Relaxed surfaces of CoTi4Mo (P3m1)

Miller indices refer to the conventional cell with roughly a = 4.4 Å, c = 5.4 Å. A slab's termination, or an adsorbate's site, needn't be the most stable one. Unless it was free, the lattice is the bulk crystal's, which may come from another functional.

A (11-20) slab (5 Co, 5 Mo and 20 Ti atoms, net moment 12.6 μB), relaxed in r2SCAN:
30
Lattice="5.4118 0 0 0 7.6823 0 0 0 23.5708" pbc="T T F"
Ti 3.627 5.143 7.229
Ti 2.463 0.061 7.352
Ti 4.673 2.466 7.356
Mo 1.924 2.602 7.461
Ti 0.913 5.105 7.495
Co 5.294 7.658 7.679
Ti 3.527 1.293 9.503
Ti 2.707 3.844 9.534
Co 5.394 3.825 9.545
Mo 1.859 6.402 9.547
Ti 0.86 1.313 9.6
Ti 4.57 6.396 9.552
Ti 2.636 0.008 11.785
Co 5.372 0.005 11.785
Ti 4.6 2.524 11.785
Mo 1.901 2.575 11.785
Ti 0.878 5.116 11.785
Ti 3.557 5.105 11.785
Ti 0.86 1.313 13.971
Ti 2.707 3.844 14.036
Co 5.394 3.825 14.026
Mo 1.859 6.402 14.024
Ti 4.57 6.396 14.019
Ti 3.527 1.293 14.068
Co 5.294 7.658 15.891
Mo 1.924 2.602 16.11
Ti 0.913 5.105 16.076
Ti 2.463 0.061 16.219
Ti 4.673 2.466 16.215
Ti 3.627 5.143 16.342

A (01-12) slab (5 Co, 5 Mo and 20 Ti atoms, net moment 10.6 μB), relaxed in r2SCAN with the first 6 atoms held:
30
Lattice="4.4354 0 0 0 9.3971 0 0 0 23.6899" pbc="T T F"
Mo 0 0.056 11.796
Ti 2.218 4.77 11.774
Ti 2.218 1.538 11.916
Ti 0 3.118 11.896
Co 0 6.261 11.88
Ti 2.218 7.828 11.88
Ti 0 6.246 7.316
Ti 2.218 7.963 7.442
Ti 2.218 1.583 7.47
Mo 0 3.157 7.471
Ti 2.218 4.532 7.604
Co 0 0.026 7.807
Mo 2.218 6.294 9.55
Ti 0 1.685 9.592
Ti 0 4.717 9.628
Ti 2.218 0.004 9.677
Co 2.218 3.123 9.679
Ti 0 7.771 9.696
Mo 2.218 3.18 14.001
Ti 0 7.931 14.013
Ti 0 1.516 14.101
Ti 0 4.691 14.076
Co 2.218 9.395 14.11
Ti 2.218 6.229 14.211
Co 0 3.065 16.013
Mo 0 6.34 16.03
Ti 2.218 1.665 16.103
Ti 2.218 7.934 16.186
Ti 2.218 4.52 16.278
Ti 0 0.043 16.533

A (21-32) slab (8 Co, 8 Mo and 32 Ti atoms, net moment 14.8 μB), relaxed in r2SCAN with the first 20 atoms held:
48
Lattice="6.9972 0 0 -1.3741 10.3 0 0 0 24.4591" pbc="T T F"
Ti 4.951 3.027 10.286
Ti 4.279 8.169 10.277
Ti 2.183 1.673 10.692
Co 1.463 6.841 10.713
Ti 6.246 0.41 11.2
Mo 5.579 5.549 11.188
Ti 2.873 4.162 11.556
Ti 2.171 9.32 11.565
Co 0.057 2.834 11.992
Ti -0.596 7.965 11.971
Mo 4.173 1.542 12.467
Ti 3.466 6.703 12.48
Ti 1.467 0.154 12.836
Ti 0.765 5.312 12.845
Ti 4.995 3.958 13.251
Co 4.274 9.126 13.271
Mo 1.393 7.834 13.747
Ti 2.06 2.695 13.759
Ti 6.357 1.305 14.124
Ti 5.684 6.447 14.115
Ti 0.625 3.849 7.194
Ti 4.833 2.35 7.425
Mo 4.197 7.265 7.7
Ti 2.314 0.743 7.901
Ti 4.867 9.693 8.157
Co 5.654 4.411 8.398
Mo 2.746 3.149 8.63
Ti 2.107 8.317 8.726
Ti 0.056 1.889 8.921
Ti -0.679 6.896 8.961
Co 4.288 0.557 9.43
Ti 3.462 5.685 9.352
Mo 0.005 9.554 9.813
Ti 0.69 4.463 9.929
Ti 2.277 10.23 14.423
Co 2.858 5.156 14.599
Ti -0.697 9.049 15.004
Mo -0.027 3.822 15.095
Ti 3.497 7.679 15.406
Co 1.581 1.288 15.588
Ti 4.255 2.249 15.693
Ti 0.719 6.397 15.825
Mo 4.192 10.074 16.232
Ti 4.923 5.076 16.26
Ti 2.051 3.757 16.487
Co 5.526 7.535 16.604
Ti 1.437 9.952 16.835
Ti -0.18 1.92 16.941

A (10-10) slab (6 Co, 6 Mo and 24 Ti atoms, net moment 12.2 μB), relaxed in r2SCAN with the first 16 atoms held:
36
Lattice="6.9972 0 0 1.3741 6.8609 0 0 0 26.2235" pbc="T T F"
Ti 0.672 0.551 11.191
Ti 2.75 2.254 11.191
Ti 4.858 3.981 11.191
Ti 6.936 5.684 11.191
Ti 4.969 1.205 12.472
Mo 7.041 2.903 12.472
Ti 2.157 4.635 12.472
Mo 4.23 6.334 12.472
Ti 2.034 1.667 13.752
Co 4.16 3.41 13.752
Ti 6.219 5.097 13.752
Co 8.346 6.84 13.752
Ti 4.156 0.539 15.032
Ti 6.264 2.266 15.032
Ti 1.344 3.969 15.032
Ti 3.452 5.697 15.032
Ti 6.214 2.225 7.674
Ti 3.441 5.687 7.668
Mo 1.298 1.065 8.701
Ti 3.485 2.877 8.677
Mo 5.485 4.494 8.701
Ti 7.691 6.282 8.677
Ti 7.655 3.407 9.848
Ti 4.855 6.846 9.843
Co 5.565 1.694 9.966
Co 2.756 5.126 9.96
Mo 1.466 1.201 16.339
Ti 3.541 2.902 16.338
Mo 5.651 4.632 16.339
Ti 7.726 6.333 16.338
Co 5.685 1.792 17.341
Co 2.874 5.223 17.341
Ti 3.631 0.109 17.588
Ti 0.82 3.539 17.588
Ti 0.595 0.487 18.489
Ti 4.78 3.918 18.489

A (12-33) slab (10 Co, 10 Mo and 40 Ti atoms, net moment 18.3 μB), relaxed in r2SCAN with the first 22 atoms held:
60
Lattice="6.9972 0 0 1.4058 11.6504 0 0 0 25.8066" pbc="T T F"
Mo 4.261 2.863 10.839
Ti 3.484 5.49 11.093
Co 2.786 8.107 11.281
Ti 2.189 10.712 11.389
Ti 6.967 1.692 11.67
Ti 6.251 4.311 11.874
Mo 5.667 6.915 11.971
Ti 4.889 9.541 12.224
Co 2.786 0.508 12.412
Ti 2.189 3.113 12.52
Ti 1.376 5.744 12.801
Ti 7.657 8.363 13.005
Mo 7.073 10.967 13.102
Ti 4.889 1.943 13.355
Co 4.192 4.56 13.543
Ti 3.594 7.165 13.651
Ti 2.782 9.796 13.932
Ti 0.66 0.765 14.136
Mo 7.073 3.368 14.233
Ti 6.295 5.995 14.486
Co 5.598 8.612 14.674
Ti 5 11.217 14.782
Ti 3.087 11.476 7.613
Mo 1.533 2.424 7.651
Ti 0.885 5.054 7.82
Ti 4.161 1.15 8.07
Ti 6.393 10.137 8.102
Co 7.099 7.582 8.411
Ti 3.394 3.791 8.517
Mo 2.817 6.343 8.648
Ti 2.11 8.929 8.893
Ti 6.446 2.544 9.18
Co 8.324 11.606 9.178
Ti 5.569 5.256 9.252
Ti 4.798 7.83 9.581
Mo 4.212 10.485 9.657
Ti 2.137 1.461 9.97
Co 1.403 4.058 10.162
Ti 7.767 6.611 10.352
Ti 6.949 9.299 10.51
Ti 4.795 0.291 10.726
Ti 2.742 2.151 15.18
Ti 2.153 4.803 15.217
Mo 1.481 7.417 15.399
Ti 7.632 10.094 15.574
Co 5.623 0.991 15.781
Ti 4.982 3.604 15.807
Ti 4.19 6.248 16.35
Ti 3.413 8.95 16.395
Mo 2.963 11.577 16.512
Ti 0.555 2.629 16.741
Co 6.947 5.147 16.709
Ti 6.389 7.773 16.973
Mo 2.942 3.97 17.425
Ti 3.886 1.468 17.489
Ti 5.524 10.428 17.523
Co 1.182 9.281 17.635
Ti 1.823 6.48 17.746
Ti 6.498 0.096 17.975
Ti 5.326 4.767 18.294

A (11-23) slab (8 Co, 8 Mo and 32 Ti atoms, net moment 16 μB), relaxed in r2SCAN with the first 18 atoms held:
48
Lattice="7.6823 0 0 3.8412 8.5762 0 0 0 25.3111" pbc="T T F"
Ti 7.682 5.074 10.83
Ti 6.402 2.243 10.864
Ti 8.963 8.042 10.964
Ti 2.561 5.659 11.548
Mo 8.963 2.877 11.643
Co 3.841 8.53 11.563
Ti 3.841 3.354 12.229
Ti 2.561 0.523 12.263
Ti 5.122 6.322 12.363
Ti 6.402 3.938 12.948
Mo 5.122 1.157 13.043
Co 7.682 6.809 12.963
Ti 7.682 1.634 13.629
Ti 10.243 7.378 13.662
Ti 8.963 4.601 13.763
Ti 2.561 2.218 14.347
Co 3.841 5.089 14.362
Mo 5.122 8.013 14.442
Ti 8.677 2.361 7.316
Mo 4.969 8.009 7.695
Co 3.781 5.242 7.766
Ti 3.638 0.199 8.1
Ti 6.35 5.533 8.114
Ti 4.953 2.976 8.261
Ti 6.452 0.557 8.493
Mo 8.876 6.395 8.836
Co 7.487 3.335 8.959
Ti 2.439 3.931 9.41
Ti 3.807 6.87 9.548
Ti 1.272 1.142 9.645
Ti 6.466 7.353 10.035
Co 3.851 1.669 10.165
Mo 5.095 4.579 10.249
Ti 7.686 8.467 15.028
Ti 5.152 2.906 15.09
Ti 6.429 5.698 15.07
Co 7.688 3.372 15.73
Ti 6.449 0.518 15.762
Mo 8.97 6.255 15.865
Ti 3.885 6.687 16.378
Ti 2.702 3.909 16.477
Ti 1.324 1.216 16.552
Co 3.97 1.569 16.88
Mo 5.278 4.543 17.137
Ti 6.417 7.387 17.309
Ti 7.729 4.896 17.608
Ti 6.211 2.37 17.718
Ti 9.024 7.992 17.761

A (21-30) slab (8 Co, 8 Mo and 32 Ti atoms, net moment 18.4 μB), relaxed in r2SCAN with the first 18 atoms held:
48
Lattice="5.4118 0 0 0 11.7349 0 0 0 26.3146" pbc="T T F"
Ti 2.63 0.838 11.222
Co 5.379 0.838 11.222
Ti 0.869 10.059 11.705
Ti 3.556 10.059 11.705
Mo 1.874 7.544 12.189
Ti 4.606 7.544 12.189
Ti 2.63 5.029 12.673
Co 5.379 5.029 12.673
Ti 0.869 2.515 13.157
Ti 3.556 2.515 13.157
Mo 1.874 0 13.641
Ti 4.606 0 13.641
Ti 2.63 9.22 14.125
Co 5.379 9.22 14.125
Ti 0.869 6.706 14.609
Ti 3.556 6.706 14.609
Mo 1.874 4.191 15.093
Ti 4.606 4.191 15.093
Ti 0.992 9.114 7.646
Ti 4.567 6.728 7.929
Mo 1.741 6.786 8.01
Ti 2.422 4.25 8.329
Co 5.254 4.27 8.63
Ti 3.555 1.654 8.658
Ti 0.849 1.673 8.929
Ti 4.586 10.832 9.291
Mo 1.818 10.924 9.32
Ti 2.724 8.445 9.731
Co 0.015 8.381 9.822
Ti 3.518 5.891 10.199
Ti 0.842 5.92 10.305
Mo 1.828 3.349 10.706
Ti 4.542 3.342 10.712
Ti 2.688 1.722 15.605
Co 5.408 1.701 15.616
Ti 0.865 10.921 16.02
Ti 3.513 10.957 16.141
Ti 4.505 8.408 16.518
Mo 1.805 8.351 16.556
Co 0.008 5.866 16.814
Ti 2.797 5.946 17.077
Ti 0.977 3.491 17.379
Ti 3.691 3.388 17.66
Mo 1.996 0.828 17.867
Ti 4.697 0.783 17.968
Co 0.011 10.086 18.064
Ti 2.591 9.959 18.401
Ti 0.54 7.402 18.538

A (11-21) slab (5 Co, 5 Mo and 20 Ti atoms, net moment 10.3 μB), relaxed in r2SCAN with the first 12 atoms held:
30
Lattice="6.9972 0 0 2.7799 6.4213 0 0 0 24.6183" pbc="T T F"
Ti 1.344 2.415 10.421
Ti 3.563 0.808 10.819
Co 8.346 5.481 11.112
Ti 3.452 3.799 11.454
Mo 5.635 2.169 11.835
Ti 0.628 0.412 12.122
Ti 5.53 5.164 12.473
Ti 7.748 3.557 12.871
Co 2.754 1.809 13.164
Ti 4.858 0.127 13.506
Mo 2.824 4.918 13.887
Ti 4.814 3.161 14.174
Ti 4.716 4.45 7.642
Mo 7.057 3.322 7.942
Ti 2.189 1.596 8.079
Ti 6.914 6.116 8.213
Ti 2.101 4.545 8.904
Co 4.12 2.74 9.228
Ti 6.204 1.171 9.409
Mo 4.238 5.89 9.689
Ti 6.283 4.173 10.12
Ti 6.936 1.424 14.623
Ti 5.1 6.289 14.82
Co 6.94 4.42 15.067
Ti 2.157 2.888 15.528
Mo 4.262 1.328 15.917
Ti 8.641 5.758 16.196
Co 0.988 0.686 16.576
Ti 4.259 4.445 16.62
Ti 6.369 2.723 16.813

A (01-11) slab (4 Co, 4 Mo and 16 Ti atoms, net moment 8.1 μB), relaxed in r2SCAN with the first 9 atoms held:
24
Lattice="4.4354 0 0 -2.2177 6.6364 0 0 0 26.6223" pbc="T T F"
Ti 0 5.864 10.99
Ti 0 0.825 11.426
Co 2.218 2.196 12.023
Ti 0 3.673 12.545
Mo 2.218 5.234 13.008
Ti 0 6.591 13.615
Ti 0 1.451 14.123
Ti 2.218 3.049 14.559
Co 0 4.42 15.156
Ti 0 1.701 7.604
Ti 2.218 3.807 7.795
Ti 0 5.464 8.366
Co 0 0.016 9.128
Ti 2.218 1.53 9.437
Mo 0 2.989 9.763
Ti 2.218 4.365 10.421
Ti 2.218 5.843 15.671
Mo 2.218 0.769 16.113
Ti 0 2.199 16.695
Ti 2.218 3.655 17.641
Ti 0 5.162 17.594
Co 2.218 6.57 17.957
Ti 2.218 1.158 18.623
Mo 0 2.943 19.013

A (11-24) slab (9 Co, 9 Mo and 36 Ti atoms, net moment 18.5 μB), relaxed in r2SCAN with the first 18 atoms held:
54
Lattice="7.6823 0 0 0 10.3913 0 0 0 24.6215" pbc="T T F"
Mo 5.122 0.008 10.815
Ti 5.122 5.218 10.837
Ti 6.402 2.777 11.095
Ti 6.402 7.983 11.112
Ti 0 0.402 11.46
Co 0 5.62 11.497
Ti 1.28 3.324 11.992
Mo 1.28 8.506 11.97
Ti 2.561 0.884 12.25
Ti 2.561 6.09 12.267
Ti 3.841 8.9 12.615
Co 3.841 3.727 12.652
Ti 5.122 1.431 13.147
Mo 5.122 6.613 13.125
Ti 6.402 4.196 13.422
Ti 6.402 9.382 13.405
Co 0 1.833 13.807
Ti 0 7.006 13.77
Ti 1.13 0.455 7.632
Mo 1.457 5.697 7.639
Ti 2.406 8.379 7.58
Ti 2.714 3.078 7.751
Ti 3.885 6.159 8.197
Co 3.641 0.812 8.29
Ti 6.564 6.701 8.529
Mo 5.08 3.809 8.634
Ti 5.065 9.042 8.56
Ti 6.18 1.326 8.808
Ti 7.647 4.328 9.213
Co 7.65 9.415 9.301
Mo 1.212 1.907 9.624
Ti 1.309 7.115 9.747
Ti 2.541 4.641 9.874
Ti 2.532 9.824 9.972
Co 3.877 7.516 10.345
Ti 3.82 2.291 10.382
Ti 1.334 9.97 14.245
Mo 1.23 4.686 14.278
Ti 2.595 2.333 14.612
Ti 3.819 5.013 14.743
Ti 2.632 7.509 14.656
Co 3.865 10.335 14.905
Mo 5.122 2.732 15.407
Ti 5.212 8.183 15.485
Ti 6.584 0.426 15.718
Co 0.131 8.464 15.814
Ti 6.158 5.588 15.91
Ti 0.053 3.146 16.027
Mo 1.486 0.943 16.511
Ti 1.127 6.134 16.48
Co 3.606 6.494 16.608
Ti 2.801 3.807 16.928
Ti 2.362 8.977 16.851
Ti 3.911 1.124 16.967

A (12-31) slab (8 Co, 8 Mo and 32 Ti atoms, net moment 15.1 μB), relaxed in r2SCAN with the first 18 atoms held:
48
Lattice="6.9972 0 0 0.0316 9.3971 0 0 0 25.6905" pbc="T T F"
Ti 4.889 3.67 10.851
Mo 4.261 1 11.058
Ti 3.471 7.871 11.329
Ti 2.782 5.247 11.557
Ti 2.189 2.55 11.752
Co 1.38 0.014 12.019
Ti 0.704 6.801 12.253
Mo 0.076 4.13 12.46
Ti 6.251 1.605 12.732
Ti 5.593 8.377 12.959
Ti 5 5.681 13.154
Co 4.192 3.145 13.421
Ti 3.484 0.534 13.655
Mo 2.887 7.261 13.862
Ti 2.065 4.736 14.134
Ti 1.376 2.111 14.361
Ti 0.814 8.811 14.556
Co 7.003 6.276 14.824
Ti 1.649 5.476 7.459
Ti 0.96 2.725 7.714
Ti 6.302 6.823 8.19
Co 6.829 0.185 8.339
Mo 5.833 4.136 8.318
Ti 4.641 1.754 8.505
Ti 4.055 8.311 8.584
Ti 3.718 5.542 9.105
Co 2.74 3.157 9.351
Ti 2.089 0.543 9.521
Mo 1.508 7.261 9.512
Ti 0.695 4.767 9.935
Ti 6.913 2.092 10.013
Ti 6.315 8.78 10.389
Co 5.633 6.292 10.606
Ti 6.312 3.694 15.018
Mo 5.692 1.003 15.326
Ti 4.965 7.844 15.517
Ti 3.546 2.588 15.905
Ti 4.184 5.293 15.861
Co 2.792 0.023 16.084
Ti 2.142 6.882 16.392
Mo 1.529 4.165 16.591
Ti 0.777 1.678 16.96
Co 5.548 3.222 17.21
Ti 6.44 5.617 17.336
Ti 6.971 8.406 17.3
Ti 4.702 0.697 17.599
Mo 4.453 7.167 17.818
Ti 3.672 4.356 18.193

A (11-22) slab (6 Co, 6 Mo and 24 Ti atoms, net moment 13 μB), relaxed in r2SCAN with the first 14 atoms held:
36
Lattice="6.9972 0 0 0 7.6823 0 0 0 24.9792" pbc="T T F"
Ti 1.344 1.28 10.768
Ti 4.858 5.122 10.78
Mo 5.635 2.561 11.418
Ti 2.157 6.402 11.434
Ti 6.219 0 11.896
Co 2.754 3.841 11.924
Ti 3.452 1.28 12.496
Ti 6.936 5.122 12.483
Ti 0.751 2.561 13.149
Mo 4.23 6.402 13.133
Co 1.349 0 13.639
Ti 4.814 3.841 13.612
Ti 5.53 1.28 14.199
Ti 2.046 5.122 14.211
Ti 0.302 5.047 7.626
Mo 1.535 2.745 8.165
Ti 4.945 6.698 8.199
Ti 2.094 0.067 8.549
Co 5.506 4.018 8.8
Ti 2.856 5 8.843
Ti 6.266 1.567 9.028
Mo 0.029 6.475 9.649
Ti 3.574 2.48 9.72
Co 4.125 7.666 10.248
Ti 0.741 3.867 10.272
Ti 6.348 6.302 14.792
Mo 2.791 2.614 14.925
Co 6.944 3.771 15.209
Ti 3.337 7.67 15.199
Ti 0.707 1.161 15.932
Ti 4.131 5.288 16.205
Ti 4.966 2.587 16.47
Mo 1.302 6.443 16.478
Co 5.447 0.005 16.562
Ti 1.695 3.822 16.85
Ti 2.996 0.707 17.575
